Relaxed structures from a DFT study of Co on Al's site in Al2O3 (R-3c)

They can include metastable forms and reference structures, such as a clean host or a free molecule. Learned potentials proposed many of the starting structures, and made any amorphous part.

A periodic cell (Al75CoO114, charge -1, net moment 3 μB), relaxed in DD-r2SCAN (32.2% exact exchange):
190
Lattice="4.7188 10.8976 -4.2966 7.0782 -9.5354 -4.2966 -11.797 -1.3622 -4.2966" pbc="T T T"
O -0.728 -1.474 -11.809
O 1.634 0.111 -11.818
O -0.914 1.364 -11.819
Al -0.001 0 -10.98
Al 0.003 -2.725 -10.502
Al -2.358 1.363 -10.504
Al 2.358 1.362 -10.509
O -1.638 -5.335 -9.664
O -3.807 -4.077 -9.658
O 0.911 -4.09 -9.666
O -1.634 -2.833 -9.666
O 3.077 -2.837 -9.673
O -3.988 -1.251 -9.671
O 0.723 -1.253 -9.671
O 5.441 -1.251 -9.672
O -1.445 -0.002 -9.672
O 3.273 -0.001 -9.677
O -3.99 1.254 -9.667
O 0.721 1.251 -9.677
O 5.441 1.253 -9.671
O -1.637 2.838 -9.673
O 3.081 2.835 -9.677
O -3.805 4.086 -9.667
O 0.911 4.086 -9.671
O -1.639 5.341 -9.666
Al -0.002 -5.452 -8.831
Al -4.725 -5.44 -8.823
Al -2.357 -1.36 -8.828
Al 2.359 -1.359 -8.832
Al 7.073 -1.361 -8.828
Al -4.718 2.722 -8.83
Al 0.002 2.722 -8.832
Al 4.714 2.723 -8.832
Al -2.363 6.813 -8.831
Al -4.717 -8.167 -8.359
Al -2.358 -4.088 -8.355
Al 2.357 -4.086 -8.357
Al -4.722 -0.009 -8.351
Al 0.005 0.004 -8.352
Al 4.711 0.003 -8.352
Al 9.436 0.002 -8.355
Al -2.359 4.087 -8.357
Al 2.359 4.079 -8.352
Al -4.727 8.172 -8.359
O -0.915 -9.537 -7.521
O -3.082 -8.283 -7.521
O -5.446 -6.701 -7.511
O -0.723 -6.703 -7.522
O 1.446 -5.451 -7.52
O -3.273 -5.445 -7.513
O -5.443 -4.202 -7.515
O -0.721 -4.199 -7.52
O 3.988 -4.196 -7.519
O -3.071 -2.618 -7.515
O 1.633 -2.62 -7.523
O 6.354 -2.611 -7.519
O -5.589 -1.391 -7.522
O -0.912 -1.362 -7.52
O 3.809 -1.382 -7.547
O 8.52 -1.35 -7.515
O -3.08 -0.112 -7.519
O 1.64 -0.115 -7.534
O 6.352 -0.108 -7.52
O -5.422 1.479 -7.515
O -0.743 1.477 -7.547
O 3.997 1.478 -7.534
O 8.714 1.475 -7.52
O -3.27 2.729 -7.519
O 1.438 2.722 -7.534
O 6.17 2.724 -7.523
O -5.442 3.977 -7.519
O -0.727 3.981 -7.523
O 4.009 3.99 -7.547
O 8.714 3.977 -7.52
O -7.798 5.56 -7.515
O -3.085 5.558 -7.52
O 1.635 5.555 -7.52
O -5.632 6.807 -7.511
O -0.918 6.809 -7.52
O -3.086 8.062 -7.522
Al -7.08 -6.811 -6.682
Al -2.36 -6.812 -6.683
Al 2.36 -6.811 -6.682
Al -4.707 -2.733 -6.682
Al 0 -2.725 -6.679
Al 4.717 -2.722 -6.684
Al 9.437 -2.71 -6.682
Al -7.066 1.366 -6.683
Al -2.358 1.361 -6.684
Al 7.077 1.363 -6.679
Al -4.72 5.447 -6.682
Al -0.002 5.447 -6.679
Al 4.715 5.446 -6.684
Al -2.361 9.535 -6.683
Al 2.358 1.362 -6.629
Al 2.356 -9.533 -6.205
Al -4.721 -5.453 -6.205
Al -0.001 -5.452 -6.207
Al 4.715 -5.443 -6.208
Al -7.058 -1.354 -6.212
Al -2.355 -1.362 -6.202
Al 2.361 -1.365 -6.216
Al 7.074 -1.359 -6.202
Al -9.457 2.738 -6.212
Al -4.713 2.724 -6.208
Al -0.004 2.723 -6.216
Al 4.718 2.727 -6.216
Al -2.362 6.812 -6.207
Al 2.357 6.806 -6.202
Al 7.074 6.805 -6.208
O 3.084 -8.063 -5.369
O 0.916 -6.814 -5.376
O 5.627 -6.807 -5.37
O -1.639 -5.56 -5.375
O 3.08 -5.56 -5.371
O -8.717 -3.983 -5.37
O -3.997 -3.981 -5.369
O 0.72 -3.984 -5.37
O 5.438 -3.974 -5.369
O -6.162 -2.726 -5.367
O -1.45 -2.733 -5.375
O 3.27 -2.734 -5.375
O -8.716 -1.475 -5.377
O -3.988 -1.477 -5.361
O 0.718 -1.486 -5.376
O 5.442 -1.474 -5.37
O -1.64 0.109 -5.37
O 3.126 0.066 -5.443
O 0.853 1.345 -5.443
O -8.523 1.363 -5.377
O -3.803 1.362 -5.369
O 5.645 1.365 -5.376
O -6.35 2.616 -5.37
O -1.644 2.62 -5.375
O 3.097 2.674 -5.443
O -3.997 4.197 -5.371
O 0.712 4.206 -5.376
O 5.449 4.199 -5.375
O -1.452 5.454 -5.37
O 3.272 5.451 -5.37
O 0.716 6.707 -5.375
O 5.439 6.697 -5.369
O 3.073 8.277 -5.361
O 0.909 9.537 -5.369
O 7.789 -5.542 -5.341
O -6.336 0.111 -5.341
Al 4.721 -8.173 -4.535
Al -2.36 -4.091 -4.531
Al 2.355 -4.088 -4.533
Al -9.439 0 -4.546
Al -4.71 -0.001 -4.526
Al 0.022 0.009 -4.536
Al 4.698 0.015 -4.536
Al -2.359 4.089 -4.533
Al 2.354 4.062 -4.536
Al 4.712 8.164 -4.526
Al 2.359 -6.813 -4.06
Al -4.722 -2.727 -4.058
Al -0.007 -2.719 -4.055
Al 4.715 -2.717 -4.061
Al -7.075 1.356 -4.062
Al -2.352 1.36 -4.061
Al 4.712 5.442 -4.061
Al 0.007 5.451 -4.055
Co 2.358 1.362 -3.953
O 1.638 -5.346 -3.222
O -0.918 -4.089 -3.222
O 3.805 -4.088 -3.223
O 1.632 -2.857 -3.218
O -3.092 -2.844 -3.218
O -5.44 -1.256 -3.216
O -0.771 -1.276 -3.225
O 3.993 -1.257 -3.222
O 1.354 -0.125 -3.185
O -3.278 0.002 -3.218
O 4.148 1.235 -3.185
O -5.441 1.255 -3.215
O -0.728 1.255 -3.222
O -3.085 2.834 -3.223
O 1.573 2.974 -3.185
O -0.931 4.1 -3.218
O 3.809 4.087 -3.222
O 1.638 5.391 -3.225
Al -2.374 -1.37 -2.385
Al 2.356 -1.377 -2.386
Al -0.012 2.733 -2.386
Al -0.004 -0.023 -1.915
O -1.641 -0.113 -1.07
O 0.72 1.473 -1.08
O 0.904 -1.381 -1.044

A periodic cell (Al75CoO114, charge +1, net moment 1 μB), relaxed in r2SCAN:
190
Lattice="4.7594 10.9914 -4.332 7.1392 -9.6175 -4.332 -11.8986 -1.3739 -4.332" pbc="T T T"
O -0.728 -1.485 -11.917
O 1.651 0.112 -11.917
O -0.921 1.373 -11.913
Al -0.001 -0.001 -11.074
Al -0.002 -2.748 -10.589
Al -2.381 1.374 -10.586
Al 2.379 1.374 -10.592
O -1.646 -5.379 -9.744
O -3.837 -4.126 -9.75
O 0.923 -4.119 -9.746
O -1.652 -2.858 -9.747
O 3.11 -2.857 -9.744
O -4.035 -1.264 -9.743
O 0.727 -1.262 -9.748
O 5.486 -1.264 -9.743
O -1.459 0.002 -9.743
O 3.3 0.001 -9.745
O -4.033 1.261 -9.745
O 0.73 1.263 -9.745
O 5.487 1.261 -9.748
O -1.65 2.857 -9.744
O 3.108 2.857 -9.745
O -3.837 4.121 -9.745
O 0.923 4.122 -9.748
O -1.65 5.382 -9.746
Al -4.759 -5.498 -8.908
Al 0.004 -5.491 -8.901
Al -2.382 -1.375 -8.906
Al 2.377 -1.375 -8.915
Al 7.14 -1.375 -8.906
Al -4.758 2.75 -8.904
Al 0 2.75 -8.915
Al 4.76 2.746 -8.915
Al -2.378 6.863 -8.901
Al -4.761 -8.246 -8.417
Al -2.382 -4.12 -8.42
Al 2.379 -4.123 -8.422
Al -4.755 0.007 -8.42
Al -0.008 -0.003 -8.427
Al 4.765 -0.005 -8.427
Al 9.517 -0.002 -8.42
Al -2.381 4.122 -8.422
Al 2.38 4.129 -8.427
Al -4.758 8.243 -8.417
O -0.923 -9.618 -7.585
O -3.109 -8.356 -7.585
O -5.487 -6.759 -7.585
O -0.731 -6.759 -7.582
O -3.302 -5.498 -7.585
O 1.457 -5.495 -7.579
O -5.488 -4.231 -7.581
O -0.732 -4.234 -7.579
O 4.03 -4.231 -7.579
O -3.112 -2.635 -7.582
O 1.645 -2.636 -7.58
O 6.408 -2.637 -7.579
O -5.695 -1.361 -7.574
O -0.924 -1.374 -7.579
O 3.831 -1.363 -7.564
O 8.597 -1.378 -7.582
O -3.108 -0.11 -7.579
O 1.646 -0.113 -7.579
O 6.41 -0.113 -7.579
O -5.493 1.487 -7.58
O -0.716 1.485 -7.564
O 4.033 1.482 -7.579
O 8.792 1.483 -7.579
O -3.3 2.747 -7.579
O 6.219 2.743 -7.58
O 1.458 2.752 -7.579
O -5.489 4.01 -7.58
O -0.726 4.014 -7.58
O 4.023 3.999 -7.564
O 8.789 4.009 -7.579
O -7.871 5.606 -7.581
O -3.108 5.607 -7.579
O 1.651 5.608 -7.579
O -5.682 6.871 -7.585
O -0.922 6.872 -7.579
O -3.109 8.133 -7.581
Al 2.379 1.374 -6.801
Al -7.139 -6.87 -6.74
Al -2.381 -6.87 -6.742
Al 2.378 -6.871 -6.74
Al -4.757 -2.75 -6.738
Al -0.01 -2.752 -6.741
Al 4.759 -2.749 -6.737
Al 9.519 -2.745 -6.738
Al -7.139 1.397 -6.733
Al -2.381 1.374 -6.737
Al 7.147 1.367 -6.741
Al -4.76 5.497 -6.74
Al 0.001 5.506 -6.741
Al 4.759 5.496 -6.737
Al -2.38 9.618 -6.742
Al 2.38 -9.619 -6.257
Al -4.759 -5.495 -6.257
Al 0 -5.496 -6.254
Al 4.755 -5.495 -6.254
Al -2.383 -1.374 -6.257
Al 2.36 -1.4 -6.267
Al 7.14 -1.377 -6.257
Al 4.791 2.744 -6.267
Al -4.757 2.751 -6.254
Al -0.013 2.777 -6.267
Al -2.38 6.869 -6.254
Al 2.381 6.872 -6.257
Al 7.14 6.865 -6.254
Al -7.133 -1.394 -6.234
Al -9.505 2.763 -6.234
O 3.105 -8.133 -5.414
O 0.919 -6.87 -5.412
O 5.68 -6.873 -5.415
O -1.649 -5.608 -5.411
O 3.107 -5.608 -5.413
O 7.874 -5.617 -5.428
O -8.788 -4.009 -5.415
O -4.029 -4.01 -5.415
O 0.729 -4.008 -5.413
O 5.488 -4.011 -5.414
O -6.216 -2.755 -5.412
O -1.457 -2.744 -5.411
O 3.299 -2.744 -5.412
O -8.788 -1.482 -5.425
O -4.035 -1.484 -5.418
O 0.729 -1.48 -5.41
O 5.488 -1.485 -5.414
O -6.422 0.111 -5.428
O -1.651 0.111 -5.414
O 3.115 0.124 -5.415
O -8.602 1.374 -5.424
O -3.838 1.374 -5.414
O 0.929 1.362 -5.415
O 5.676 1.371 -5.41
O -6.413 2.638 -5.415
O -1.647 2.636 -5.412
O 3.094 2.635 -5.415
O -4.031 4.234 -5.413
O 0.733 4.23 -5.41
O 5.486 4.229 -5.412
O -1.456 5.494 -5.413
O 3.301 5.495 -5.414
O 0.731 6.755 -5.411
O 5.488 6.758 -5.414
O 3.111 8.357 -5.418
O 0.92 9.616 -5.415
Al 4.753 -8.242 -4.569
Al -2.38 -4.12 -4.574
Al 2.38 -4.124 -4.572
Al -9.519 0 -4.576
Al -4.762 0 -4.576
Al -0.02 -0.015 -4.564
Al 4.782 -0.01 -4.564
Al -2.383 4.122 -4.572
Al 2.376 4.146 -4.564
Al 4.76 8.245 -4.576
Co 2.379 1.374 -4.166
Al 2.38 -6.869 -4.09
Al 0.003 -2.756 -4.088
Al 4.762 -2.754 -4.089
Al -4.757 -2.748 -4.088
Al -7.141 1.376 -4.085
Al -2.387 1.374 -4.089
Al -0.01 5.496 -4.088
Al 4.763 5.501 -4.089
O -5.491 -1.262 -3.253
O 4.036 -1.255 -3.252
O 1.485 0.004 -3.278
O -5.49 1.261 -3.253
O -0.726 1.254 -3.252
O 4.013 1.284 -3.278
O 1.64 2.833 -3.278
O 3.828 4.123 -3.252
O 1.649 -5.386 -3.247
O -0.921 -4.124 -3.247
O 3.837 -4.122 -3.248
O -3.106 -2.858 -3.25
O 1.654 -2.857 -3.248
O -0.712 -1.258 -3.242
O -3.3 -0.002 -3.249
O -3.109 2.859 -3.248
O -0.922 4.117 -3.248
O 1.646 5.367 -3.242
Al -2.383 -1.375 -2.406
Al 2.399 -1.386 -2.401
Al -0.021 2.737 -2.401
Al -0.021 0.004 -1.902
O 0.926 -1.364 -1.096
O -1.659 -0.11 -1.08
O 0.73 1.481 -1.093

A periodic cell (Al75CoO114, charge -1, net moment 3 μB), relaxed in r2SCAN:
190
Lattice="4.7594 10.9914 -4.332 7.1392 -9.6175 -4.332 -11.8986 -1.3739 -4.332" pbc="T T T"
O -0.734 -1.486 -11.907
O 1.649 0.112 -11.916
O -0.921 1.376 -11.916
Al -0.001 0 -11.072
Al 0.003 -2.748 -10.587
Al -2.378 1.375 -10.589
Al 2.379 1.374 -10.595
O 3.104 -2.861 -9.752
O -4.023 -1.261 -9.751
O 0.729 -1.264 -9.751
O 5.488 -1.261 -9.752
O -1.457 -0.001 -9.752
O 3.302 -0.001 -9.757
O 0.728 1.262 -9.757
O 5.488 1.264 -9.751
O -1.651 2.863 -9.752
O 3.108 2.86 -9.757
O 0.92 4.121 -9.751
O -1.652 -5.381 -9.744
O -3.839 -4.112 -9.738
O 0.92 -4.125 -9.746
O -1.648 -2.857 -9.746
O -4.024 1.265 -9.747
O -3.837 4.121 -9.747
O -1.653 5.387 -9.746
Al -4.764 -5.487 -8.899
Al -0.002 -5.499 -8.906
Al -2.377 -1.372 -8.903
Al 2.38 -1.37 -8.907
Al 7.135 -1.372 -8.903
Al -4.758 2.745 -8.905
Al 0.003 2.745 -8.907
Al 4.755 2.746 -8.907
Al -2.382 6.872 -8.906
Al -4.757 -8.237 -8.426
Al -2.378 -4.123 -8.422
Al 2.377 -4.121 -8.424
Al -4.763 -0.009 -8.418
Al 0.006 0.004 -8.419
Al 4.752 0.003 -8.419
Al 9.518 0.002 -8.422
Al -2.379 4.123 -8.424
Al 2.38 4.114 -8.419
Al -4.767 8.243 -8.426
O -0.922 -9.619 -7.584
O -3.108 -8.355 -7.584
O -5.493 -6.758 -7.574
O -0.728 -6.761 -7.584
O -3.301 -5.492 -7.575
O 1.458 -5.497 -7.582
O -5.489 -4.238 -7.578
O -0.727 -4.235 -7.582
O 4.023 -4.232 -7.581
O -3.097 -2.64 -7.577
O 1.647 -2.643 -7.585
O 6.409 -2.634 -7.581
O -5.639 -1.402 -7.583
O -0.919 -1.373 -7.582
O 3.842 -1.393 -7.609
O 8.593 -1.362 -7.577
O -3.106 -0.113 -7.581
O 1.654 -0.116 -7.596
O 6.407 -0.109 -7.582
O -5.469 1.492 -7.577
O -0.748 1.49 -7.609
O 4.032 1.491 -7.596
O 8.789 1.488 -7.582
O 1.451 2.746 -7.596
O 6.223 2.748 -7.585
O -3.297 2.753 -7.581
O -5.489 4.012 -7.582
O -0.733 4.016 -7.585
O 4.044 4.024 -7.609
O 8.79 4.012 -7.582
O -7.865 5.609 -7.578
O -3.111 5.607 -7.582
O 1.65 5.603 -7.582
O -5.68 6.866 -7.574
O -0.925 6.868 -7.582
O -3.112 8.132 -7.584
Al -7.141 -6.869 -6.74
Al -2.38 -6.87 -6.74
Al 2.381 -6.869 -6.74
Al -4.747 -2.755 -6.739
Al 0.001 -2.749 -6.736
Al 4.758 -2.745 -6.741
Al 9.518 -2.734 -6.739
Al -7.128 1.379 -6.742
Al -2.377 1.373 -6.741
Al 2.379 1.374 -6.681
Al 7.139 1.375 -6.736
Al -4.76 5.494 -6.74
Al -0.002 5.495 -6.736
Al 4.757 5.493 -6.741
Al -2.381 9.617 -6.74
Al 2.377 -9.615 -6.255
Al -4.761 -5.499 -6.255
Al -0.001 -5.498 -6.257
Al 4.756 -5.491 -6.258
Al -7.119 -1.365 -6.262
Al -2.375 -1.373 -6.251
Al 2.38 -1.377 -6.266
Al 7.134 -1.37 -6.251
Al -4.754 2.747 -6.258
Al -0.004 2.748 -6.266
Al -9.537 2.761 -6.262
Al 4.761 2.75 -6.266
Al -2.382 6.871 -6.257
Al 2.378 6.864 -6.251
Al 7.135 6.865 -6.258
O 3.15 0.067 -5.488
O 0.862 1.359 -5.488
O 3.125 2.695 -5.488
O 3.111 -8.132 -5.414
O 0.924 -6.872 -5.42
O 5.676 -6.866 -5.415
O -1.653 -5.608 -5.42
O 3.108 -5.608 -5.415
O 7.857 -5.591 -5.386
O -8.791 -4.017 -5.415
O -4.031 -4.015 -5.414
O 0.727 -4.018 -5.415
O 5.486 -4.008 -5.413
O -1.461 -2.756 -5.419
O 3.298 -2.757 -5.42
O -6.214 -2.749 -5.412
O -8.79 -1.487 -5.421
O -4.022 -1.489 -5.406
O 0.725 -1.498 -5.42
O 5.488 -1.486 -5.414
O -6.391 0.112 -5.386
O -1.652 0.111 -5.414
O -8.596 1.375 -5.421
O -3.835 1.374 -5.413
O 5.693 1.377 -5.42
O -6.405 2.638 -5.415
O -1.658 2.643 -5.42
O -4.031 4.234 -5.415
O 0.72 4.242 -5.42
O 5.497 4.235 -5.42
O -1.464 5.5 -5.415
O 3.301 5.496 -5.414
O 0.723 6.765 -5.419
O 5.487 6.755 -5.413
O 3.1 8.349 -5.406
O 0.918 9.619 -5.414
Al 4.762 -8.243 -4.574
Al -2.38 -4.126 -4.571
Al 2.376 -4.123 -4.573
Al -9.519 0 -4.587
Al -4.75 -0.001 -4.567
Al 0.027 0.013 -4.576
Al 4.734 0.018 -4.576
Al -2.379 4.125 -4.573
Al 2.376 4.091 -4.576
Al 4.754 8.235 -4.567
Al 2.38 -6.872 -4.092
Al -4.762 -2.75 -4.09
Al -0.006 -2.741 -4.086
Al 4.757 -2.74 -4.094
Al -7.135 1.368 -4.094
Al -2.372 1.372 -4.093
Al 0.008 5.497 -4.086
Al 4.753 5.489 -4.094
Co 2.379 1.374 -3.981
O -0.775 -1.286 -3.251
O 1.653 5.435 -3.251
O 1.652 -5.391 -3.249
O -0.925 -4.124 -3.249
O 3.839 -4.123 -3.25
O -3.118 -2.868 -3.245
O 1.647 -2.88 -3.245
O -5.486 -1.266 -3.243
O 4.029 -1.268 -3.249
O 1.369 -0.122 -3.213
O -3.306 0.002 -3.246
O 4.179 1.247 -3.213
O -5.487 1.265 -3.242
O -0.733 1.266 -3.249
O -3.111 2.858 -3.25
O 1.589 2.996 -3.213
O -0.938 4.135 -3.245
O 3.842 4.123 -3.249
Al -2.393 -1.381 -2.407
Al 2.378 -1.387 -2.41
Al -0.011 2.755 -2.41
Al -0.003 -0.022 -1.93
O 0.913 -1.392 -1.054
O -1.654 -0.114 -1.08
O 0.727 1.486 -1.089
